Relaxed structures from a DFT study of Hf(MeCp)2Me(OMe) adsorbed on hydroxylated monoclinic ZrO2(-111), with 4.5 bridging OH per nm²

They can include metastable forms and reference structures, such as a clean host or a free molecule. Learned potentials proposed many of the starting structures, and made any amorphous part.

A slab (C14H32HfO79Zr36), relaxed in r2SCAN+rVV10 with the first 45 atoms held:
162
Lattice="11.9703 0 0 -4.9808 11.1149 0 0 0 34" pbc="T T F"
H 0.136 2.003 5.001
H 6.455 5.707 5.001
H 0.808 9.414 5
H 7.439 2.711 5.131
H 1.79 6.416 5.131
H -3.862 10.115 5.135
O -0.314 2.757 5.399
O 6.005 6.461 5.4
O 0.357 10.167 5.4
O 7.946 3.331 5.665
O 2.297 7.037 5.664
O -3.355 10.739 5.665
O 10.665 0.424 6.316
O 5.014 4.129 6.315
O -0.636 7.834 6.316
O 4.149 0.677 6.63
O 8.146 0.699 6.563
Zr 9.684 2.355 6.648
O -1.501 4.382 6.631
O 2.496 4.404 6.561
Zr 4.033 6.059 6.648
O -3.155 8.109 6.562
O 4.819 8.087 6.63
Zr -1.617 9.764 6.647
Zr 3.741 2.632 7.046
Zr -1.91 6.337 7.046
Zr 4.411 10.042 7.046
Zr 6.226 0.108 7.101
Zr 0.575 3.813 7.1
Zr 6.894 7.518 7.101
O 1.75 2.014 7.175
O 8.07 5.719 7.178
O 2.42 9.424 7.178
Zr 0.501 0.4 7.405
Zr 6.821 4.106 7.405
Zr 1.17 7.811 7.405
O 5.89 2.14 7.743
O 0.24 5.845 7.743
O 6.559 9.55 7.743
O -0.659 2.231 8.026
O 5.661 5.936 8.027
O 0.011 9.641 8.027
O 8.57 3.07 8.241
O 2.919 6.775 8.241
O -2.731 10.48 8.24
O 3.804 3.022 8.979
O -1.858 6.709 8.987
O 4.47 10.425 8.991
O 6.688 0.191 9.313
O 1.026 3.904 9.314
O 7.356 7.601 9.322
O 0.239 0.314 9.547
O 6.567 4.02 9.547
O 0.912 7.727 9.544
Zr 5.565 2.029 9.84
Zr -0.091 5.736 9.841
Zr 6.23 9.445 9.852
O 4.249 0.463 10.006
O -1.405 4.164 10.044
O 4.917 7.878 10.011
Zr -0.279 2.342 10.186
Zr 6.039 6.043 10.171
Zr 0.389 9.748 10.166
Zr 8.623 3.543 10.28
Zr 2.97 7.268 10.258
Zr -2.679 10.964 10.251
O 9.744 1.723 10.434
O 4.095 5.44 10.417
O -1.561 9.133 10.409
Zr 8.427 0.154 10.583
Zr 2.778 3.872 10.564
Zr -2.878 7.57 10.584
O 1.794 1.879 10.847
O 8.103 5.56 10.899
O 2.453 9.289 10.886
O 7.3 1.988 11.103
O 1.654 5.705 11.1
O -3.999 9.406 11.112
O 4.54 2.891 11.421
O -1.118 6.594 11.428
O 5.218 10.303 11.459
O -0.216 2.792 12.218
O 6.09 6.547 12.195
O 0.45 10.237 12.184
O 3.348 7.367 12.395
O -2.305 11.066 12.383
O 8.984 3.62 12.484
O 8.125 0.064 12.696
O 2.465 3.76 12.659
O -3.224 7.455 12.683
Zr 1.559 1.773 12.986
Zr 7.845 5.475 13.024
Zr 2.183 9.188 13.029
O 0.935 7.579 13.221
O 0.265 0.174 13.264
Zr 7.737 2.056 13.336
O 6.568 3.89 13.265
Zr 2.121 5.79 13.31
Zr -3.543 9.494 13.322
Zr 4.585 3.262 13.361
Zr -1.061 6.967 13.362
Zr 5.267 10.7 13.405
O 5.795 1.471 13.768
O 0.19 5.207 13.822
O 4.183 5.23 13.812
Zr 4.964 7.255 13.778
O -1.479 8.916 13.768
Zr -0.679 10.95 13.774
Zr -1.279 3.571 13.876
O 6.5 8.912 13.883
O 9.797 1.552 14.004
O 3.326 1.764 14.123
O -2.339 5.468 14.102
O 3.991 9.185 14.118
O 0.553 2.579 14.656
O 1.01 9.924 14.732
O 6.714 6.283 14.776
O 2.971 6.856 15.029
O -2.637 10.539 15.027
O 8.131 2.975 15.244
H 7.22 6.963 15.235
H 1.895 0.177 15.426
H 0.967 2.931 15.446
H 7.534 3.709 15.414
H 2.509 7.609 15.416
H 1.513 10.471 15.358
H 8.039 0.227 15.593
H -0.29 0.817 15.786
O -1.503 3.673 16.099
H 5.826 4.562 16.175
H -0.123 5.212 16.241
H 6.643 1.101 16.258
H 5.45 2.819 16.317
C 7.607 0.655 16.508
H -1.789 5.666 16.622
H 4.735 10.297 16.639
C -1.047 4.864 16.715
C 11.243 0.79 16.773
C 5.677 3.736 16.875
Hf 9.122 2.258 17.148
H 0.811 3.362 17.223
H 2.475 10.946 17.212
C 5.225 11.067 17.217
H 8.117 5.317 17.352
H 4.787 3.979 17.464
H 1.77 1.954 17.68
C 6.855 3.549 17.776
H -0.841 4.704 17.776
C -0.334 1.628 17.854
C 0.863 2.519 17.913
C 7.953 4.418 17.928
C 9.901 0.3 18.553
C 7.039 2.478 18.685
H 6.375 1.634 18.797
C 10.802 1.319 18.941
H 0.986 2.94 18.912
C 8.802 3.906 18.944
H 4.16 10.961 19.169
H 9.689 4.376 19.338
C 8.208 2.715 19.429
H 10.862 1.786 19.913
H 8.576 2.101 20.233

A slab (C14H32HfO79Zr36), relaxed in r2SCAN+rVV10 with the first 45 atoms held:
162
Lattice="11.9703 0 0 -4.9808 11.1149 0 0 0 34" pbc="T T F"
H 0.136 2.003 5.001
H 6.455 5.707 5.001
H 0.808 9.414 5
H 7.439 2.711 5.131
H 1.79 6.416 5.131
H -3.862 10.115 5.135
O -0.314 2.757 5.399
O 6.005 6.461 5.4
O 0.357 10.167 5.4
O 7.946 3.331 5.665
O 2.297 7.037 5.664
O -3.355 10.739 5.665
O 10.665 0.424 6.316
O 5.014 4.129 6.315
O -0.636 7.834 6.316
O 4.149 0.677 6.63
O 8.146 0.699 6.563
Zr 9.684 2.355 6.648
O -1.501 4.382 6.631
O 2.496 4.404 6.561
Zr 4.033 6.059 6.648
O -3.155 8.109 6.562
O 4.819 8.087 6.63
Zr -1.617 9.764 6.647
Zr 3.741 2.632 7.046
Zr -1.91 6.337 7.046
Zr 4.411 10.042 7.046
Zr 6.226 0.108 7.101
Zr 0.575 3.813 7.1
Zr 6.894 7.518 7.101
O 1.75 2.014 7.175
O 8.07 5.719 7.178
O 2.42 9.424 7.178
Zr 0.501 0.4 7.405
Zr 6.821 4.106 7.405
Zr 1.17 7.811 7.405
O 5.89 2.14 7.743
O 0.24 5.845 7.743
O 6.559 9.55 7.743
O -0.659 2.231 8.026
O 5.661 5.936 8.027
O 0.011 9.641 8.027
O 8.57 3.07 8.241
O 2.919 6.775 8.241
O -2.731 10.48 8.24
O 3.802 3.019 8.974
O -1.86 6.706 8.986
O 4.473 10.435 9.004
O 6.694 0.191 9.323
O 1.022 3.899 9.304
O 7.353 7.601 9.334
O 0.241 0.315 9.546
O 6.571 4.018 9.545
O 0.917 7.731 9.547
Zr -0.091 5.734 9.836
Zr 5.56 2.028 9.852
Zr 6.206 9.46 9.898
O 4.244 0.465 10.014
O 4.913 7.88 10.008
O -1.403 4.165 10.065
Zr -0.269 2.335 10.16
Zr 6.044 6.037 10.161
Zr 2.972 7.264 10.248
Zr 0.399 9.757 10.156
Zr -2.68 10.959 10.245
Zr 8.624 3.532 10.275
O 9.753 1.731 10.423
O 4.096 5.443 10.4
O -1.568 9.133 10.392
Zr 8.47 0.148 10.621
Zr 2.789 3.87 10.564
Zr -2.882 7.577 10.579
O 1.787 1.879 10.85
O 8.119 5.545 10.906
O 2.478 9.3 10.889
O 7.315 1.978 11.095
O 1.644 5.692 11.089
O -4.003 9.414 11.128
O 4.522 2.911 11.412
O -1.123 6.594 11.425
O 5.235 10.32 11.528
O -0.243 2.751 12.209
O 6.102 6.576 12.169
O 0.445 10.194 12.16
O 3.317 7.323 12.365
O -2.339 11.061 12.385
O 8.995 3.575 12.552
O 2.457 3.761 12.663
O -3.235 7.457 12.683
O 8.193 0.127 12.775
Zr 1.552 1.763 12.984
Zr 7.831 5.483 13.02
Zr 2.163 9.166 12.995
O 6.554 3.903 13.112
O 0.931 7.584 13.247
Zr 7.63 2.063 13.314
Zr 2.135 5.792 13.298
Zr -1.079 6.99 13.349
Zr -3.556 9.499 13.326
O 0.242 0.19 13.374
Zr 4.561 3.261 13.391
O 5.723 1.43 13.487
Zr 5.248 10.697 13.609
Zr 4.967 7.246 13.738
O -1.47 8.924 13.706
Zr -1.203 3.667 13.794
O 0.166 5.247 13.78
O 4.186 5.247 13.778
Zr -0.694 10.954 13.76
O 6.493 8.915 13.908
O 3.972 9.109 14.008
O 3.297 1.747 14.104
O -2.356 5.484 14.137
O 9.73 1.667 14.429
O 0.581 2.71 14.597
O 6.695 6.281 14.742
O 1.043 9.947 14.702
O 2.955 6.834 15.029
O -2.555 10.48 15.035
H 7.204 6.922 15.249
H 1.496 10.626 15.219
H 2.465 7.578 15.398
H 2.008 0.084 15.525
H 0.936 2.91 15.463
H 8.098 3.277 15.548
C 7.174 2.717 15.676
H 0.536 0.739 15.834
H 5.749 4.423 15.859
O 4.997 10.753 15.922
H 7.809 0.587 16.044
C 5.934 3.362 15.975
O -1.507 3.575 15.978
C 7.054 1.367 16.108
H 4.654 8.739 16.173
H -1.708 4.397 16.427
C 5.765 1.191 16.63
Hf 10.127 1.61 16.612
C 5.079 2.428 16.562
H 3.292 3.614 16.645
C 5.153 9.569 16.681
C 0.281 1.044 16.848
H 3.029 1.872 16.82
H 6.214 9.327 16.805
H 5.354 0.268 17.021
C 3.7 2.692 17.07
H 0.957 1.833 17.184
H 0.421 0.191 17.515
H 4.696 9.678 17.664
H 7.685 2.772 18.145
H 3.696 2.805 18.159
C 8.624 2.34 18.449
H 8.125 0.176 18.635
H 9.975 4.096 18.634
C 8.863 0.963 18.712
C 9.822 3.031 18.722
C 10.787 2.095 19.139
H 6.679 10.33 19.143
C 10.19 0.814 19.174
H -0.158 2.311 19.402
C 5.839 10.696 19.737
H 5.115 9.887 19.828
H 6.224 10.906 20.738

A slab (C14H32HfO79Zr36), relaxed in r2SCAN+rVV10 with the first 45 atoms held:
162
Lattice="11.9703 0 0 -4.9808 11.1149 0 0 0 34" pbc="T T F"
H 0.136 2.003 5.001
H 6.455 5.707 5.001
H 0.808 9.414 5
H 7.439 2.711 5.131
H 1.79 6.416 5.131
H -3.862 10.115 5.135
O -0.314 2.757 5.399
O 6.005 6.461 5.4
O 0.357 10.167 5.4
O 7.946 3.331 5.665
O 2.297 7.037 5.664
O -3.355 10.739 5.665
O 10.665 0.424 6.316
O 5.014 4.129 6.315
O -0.636 7.834 6.316
O 4.149 0.677 6.63
O 8.146 0.699 6.563
Zr 9.684 2.355 6.648
O -1.501 4.382 6.631
O 2.496 4.404 6.561
Zr 4.033 6.059 6.648
O -3.155 8.109 6.562
O 4.819 8.087 6.63
Zr -1.617 9.764 6.647
Zr 3.741 2.632 7.046
Zr -1.91 6.337 7.046
Zr 4.411 10.042 7.046
Zr 6.226 0.108 7.101
Zr 0.575 3.813 7.1
Zr 6.894 7.518 7.101
O 1.75 2.014 7.175
O 8.07 5.719 7.178
O 2.42 9.424 7.178
Zr 0.501 0.4 7.405
Zr 6.821 4.106 7.405
Zr 1.17 7.811 7.405
O 5.89 2.14 7.743
O 0.24 5.845 7.743
O 6.559 9.55 7.743
O -0.659 2.231 8.026
O 5.661 5.936 8.027
O 0.011 9.641 8.027
O 8.57 3.07 8.241
O 2.919 6.775 8.241
O -2.731 10.48 8.24
O 3.804 3.021 8.979
O -1.857 6.709 8.988
O 4.468 10.422 8.992
O 6.69 0.191 9.315
O 1.026 3.905 9.315
O 7.356 7.601 9.322
O 0.238 0.312 9.548
O 6.566 4.019 9.547
O 0.913 7.727 9.544
Zr 5.566 2.028 9.839
Zr -0.091 5.736 9.841
Zr 6.231 9.444 9.851
O 4.25 0.462 10.008
O -1.405 4.165 10.039
O 4.918 7.877 10.013
Zr -0.281 2.342 10.187
Zr 6.039 6.042 10.171
Zr 0.389 9.748 10.168
Zr 8.623 3.543 10.279
Zr 2.971 7.268 10.259
Zr -2.679 10.962 10.251
O 9.741 1.722 10.429
O 4.094 5.439 10.416
O -1.56 9.131 10.407
Zr 8.427 0.153 10.586
Zr 2.776 3.872 10.563
Zr -2.877 7.569 10.585
O 1.794 1.877 10.844
O 8.102 5.562 10.896
O 2.452 9.288 10.89
O 7.3 1.989 11.111
O 1.653 5.706 11.102
O -3.999 9.403 11.113
O 4.54 2.893 11.416
O -1.115 6.593 11.431
O 5.218 10.3 11.457
O -0.226 2.788 12.214
O 6.089 6.538 12.197
O 0.448 10.232 12.188
O 3.347 7.367 12.397
O -2.305 11.059 12.382
O 8.988 3.626 12.475
O 8.124 0.062 12.698
O 2.457 3.755 12.659
O -3.221 7.453 12.684
Zr 1.552 1.767 12.977
Zr 7.846 5.477 13.022
Zr 2.184 9.188 13.033
O 0.936 7.578 13.24
O 0.267 0.17 13.272
Zr 7.742 2.062 13.336
O 6.575 3.883 13.273
Zr 2.118 5.787 13.311
Zr -3.54 9.49 13.326
Zr 4.587 3.259 13.353
Zr -1.059 6.961 13.367
Zr 5.27 10.686 13.403
O 5.804 1.477 13.767
O 0.19 5.191 13.832
O 4.178 5.222 13.805
Zr 4.964 7.246 13.784
O -1.476 8.912 13.776
Zr -0.679 10.95 13.778
Zr -1.3 3.555 13.893
O 6.501 8.902 13.878
O 9.813 1.534 13.984
O 3.33 1.764 14.111
O -2.339 5.474 14.115
O 3.989 9.18 14.124
O 0.558 2.553 14.671
O 1.02 9.944 14.742
O 6.701 6.254 14.774
O 2.978 6.846 15.032
O -2.628 10.545 15.027
O 8.312 3.075 15.193
H 1.052 3.131 15.256
H 7.211 6.896 15.279
H 1.515 10.522 15.347
H 1.913 0.193 15.419
H 7.755 3.835 15.397
H 2.517 7.599 15.42
H 7.953 0.406 15.574
H -0.265 0.732 15.788
O -1.402 3.686 16.13
H 6.621 1.372 16.246
H -0.723 5.615 16.415
H 8.956 5.843 16.408
C 7.55 0.855 16.494
H 0.53 4.387 16.525
H 4.587 10.345 16.489
C 11.233 0.683 16.758
C -0.522 4.593 16.753
H 6.444 4.116 17.039
H 1.439 2.394 17.1
C 5.126 11.036 17.121
H 7.332 0.033 17.184
Hf 9.216 2.3 17.165
C 8.695 5.931 17.466
H 7.841 6.607 17.556
C 7.193 3.853 17.774
H -0.628 4.561 17.84
C -0.312 1.424 17.893
H -2.435 6.39 17.985
C 0.997 2.123 18.057
C 8.347 4.607 18.064
C 9.792 0.221 18.468
H 1.701 1.444 18.547
H 6.393 1.963 18.638
C 7.161 2.718 18.618
H 0.929 3.018 18.676
C 10.759 1.138 18.937
H 3.99 10.924 19.034
C 9.062 3.903 19.068
C 8.305 2.757 19.433
H 9.973 4.236 19.544
H 10.825 1.544 19.936
H 8.551 2.053 20.209

A slab (C14H32HfO79Zr36), relaxed in r2SCAN+rVV10 with the first 45 atoms held:
162
Lattice="11.9703 0 0 -4.9808 11.1149 0 0 0 34" pbc="T T F"
H 0.136 2.003 5.001
H 6.455 5.707 5.001
H 0.808 9.414 5
H 7.439 2.711 5.131
H 1.79 6.416 5.131
H -3.862 10.115 5.135
O -0.314 2.757 5.399
O 6.005 6.461 5.4
O 0.357 10.167 5.4
O 7.946 3.331 5.665
O 2.297 7.037 5.664
O -3.355 10.739 5.665
O 10.665 0.424 6.316
O 5.014 4.129 6.315
O -0.636 7.834 6.316
O 4.149 0.677 6.63
O 8.146 0.699 6.563
Zr 9.684 2.355 6.648
O -1.501 4.382 6.631
O 2.496 4.404 6.561
Zr 4.033 6.059 6.648
O -3.155 8.109 6.562
O 4.819 8.087 6.63
Zr -1.617 9.764 6.647
Zr 3.741 2.632 7.046
Zr -1.91 6.337 7.046
Zr 4.411 10.042 7.046
Zr 6.226 0.108 7.101
Zr 0.575 3.813 7.1
Zr 6.894 7.518 7.101
O 1.75 2.014 7.175
O 8.07 5.719 7.178
O 2.42 9.424 7.178
Zr 0.501 0.4 7.405
Zr 6.821 4.106 7.405
Zr 1.17 7.811 7.405
O 5.89 2.14 7.743
O 0.24 5.845 7.743
O 6.559 9.55 7.743
O -0.659 2.231 8.026
O 5.661 5.936 8.027
O 0.011 9.641 8.027
O 8.57 3.07 8.241
O 2.919 6.775 8.241
O -2.731 10.48 8.24
O 3.798 3.016 8.984
O -1.855 6.719 8.993
O 4.468 10.418 8.989
O 6.687 0.193 9.314
O 1.029 3.904 9.316
O 7.361 7.606 9.325
O 0.242 0.312 9.545
O 6.561 4.019 9.546
O 0.909 7.726 9.546
Zr 5.563 2.029 9.843
Zr 6.234 9.438 9.845
Zr -0.098 5.74 9.854
O 4.244 0.466 10.003
O -1.408 4.167 10.018
O 4.917 7.874 10.009
Zr -0.285 2.34 10.165
Zr 6.038 6.045 10.168
Zr 0.389 9.75 10.168
Zr 8.617 3.549 10.264
Zr 2.969 7.265 10.26
Zr -2.68 10.971 10.258
O 9.741 1.72 10.416
O 4.092 5.434 10.42
O -1.556 9.14 10.424
Zr 8.424 0.154 10.587
Zr 2.772 3.866 10.575
Zr -2.865 7.563 10.603
O 1.77 1.882 10.875
O 8.098 5.573 10.89
O 2.446 9.283 10.885
O 7.298 1.988 11.111
O 1.652 5.701 11.107
O -3.991 9.406 11.12
O 4.534 2.883 11.433
O 5.219 10.29 11.443
O -1.113 6.58 11.463
O -0.232 2.826 12.197
O 6.091 6.54 12.192
O 0.472 10.286 12.183
O 8.981 3.634 12.398
O 3.341 7.37 12.395
O -2.312 11.108 12.393
O 8.108 0.045 12.688
O 2.444 3.754 12.679
O -3.221 7.447 12.712
Zr 1.523 1.79 13.021
Zr 7.844 5.473 13.022
Zr 2.196 9.192 13.035
O 0.932 7.579 13.248
O 0.274 0.179 13.278
Zr 7.758 2.072 13.337
O 6.583 3.883 13.279
Zr 2.109 5.79 13.31
Zr -3.532 9.501 13.31
Zr 4.591 3.262 13.37
Zr -1.059 6.972 13.426
Zr 5.273 10.666 13.382
O -1.469 8.964 13.679
O 5.819 1.498 13.81
O 9.839 1.506 13.816
Zr -1.355 3.526 13.783
O 4.186 5.223 13.792
Zr 4.969 7.242 13.776
Zr -0.667 10.978 13.753
O 0.207 5.173 13.863
O 6.52 8.898 13.881
O 3.309 1.778 14.136
O -2.329 5.434 14.099
O 4.003 9.163 14.114
O 1.05 9.995 14.721
O 0.385 2.558 14.776
O 6.711 6.276 14.775
O 8.634 3.125 15.047
O 2.988 6.835 15.035
O -2.625 10.512 15.053
H 7.221 6.971 15.207
H 0.901 3.196 15.282
H 1.895 0.154 15.436
H 8.17 3.886 15.415
H 2.552 7.542 15.531
H 1.046 9.452 15.523
H -0.108 6.684 15.7
H -0.959 8.289 15.793
C -0.754 7.341 16.297
H 2.963 10.263 16.403
H -1.701 6.823 16.472
H 1.698 5.274 16.572
H 4.099 0.181 16.775
H 5.832 0.12 17.135
O 1.907 8.682 17.191
H 3.951 6.552 17.282
H 3.929 9.075 17.286
C 2.971 9.602 17.274
C 4.838 0.161 17.58
C 1.443 5.457 17.606
H -2.283 9.299 17.64
H -0.685 4.798 17.751
H 4.759 1.11 18.117
Hf 0.467 7.738 18.145
C 0.186 5.224 18.226
H 2.893 10.211 18.181
C 3.757 6.355 18.336
C -1.538 9.268 18.421
C -0.424 10.134 18.5
H 4.383 5.509 18.636
C 2.318 6.027 18.553
H 4.068 7.218 18.927
C -1.501 8.377 19.523
C 0.275 5.666 19.557
C 0.32 9.754 19.648
H -2.222 7.602 19.737
C 1.58 6.198 19.752
H 1.234 10.22 19.989
H -0.514 5.634 20.293
C -0.356 8.689 20.29
H 1.971 6.603 20.675
H -0.046 8.199 21.2
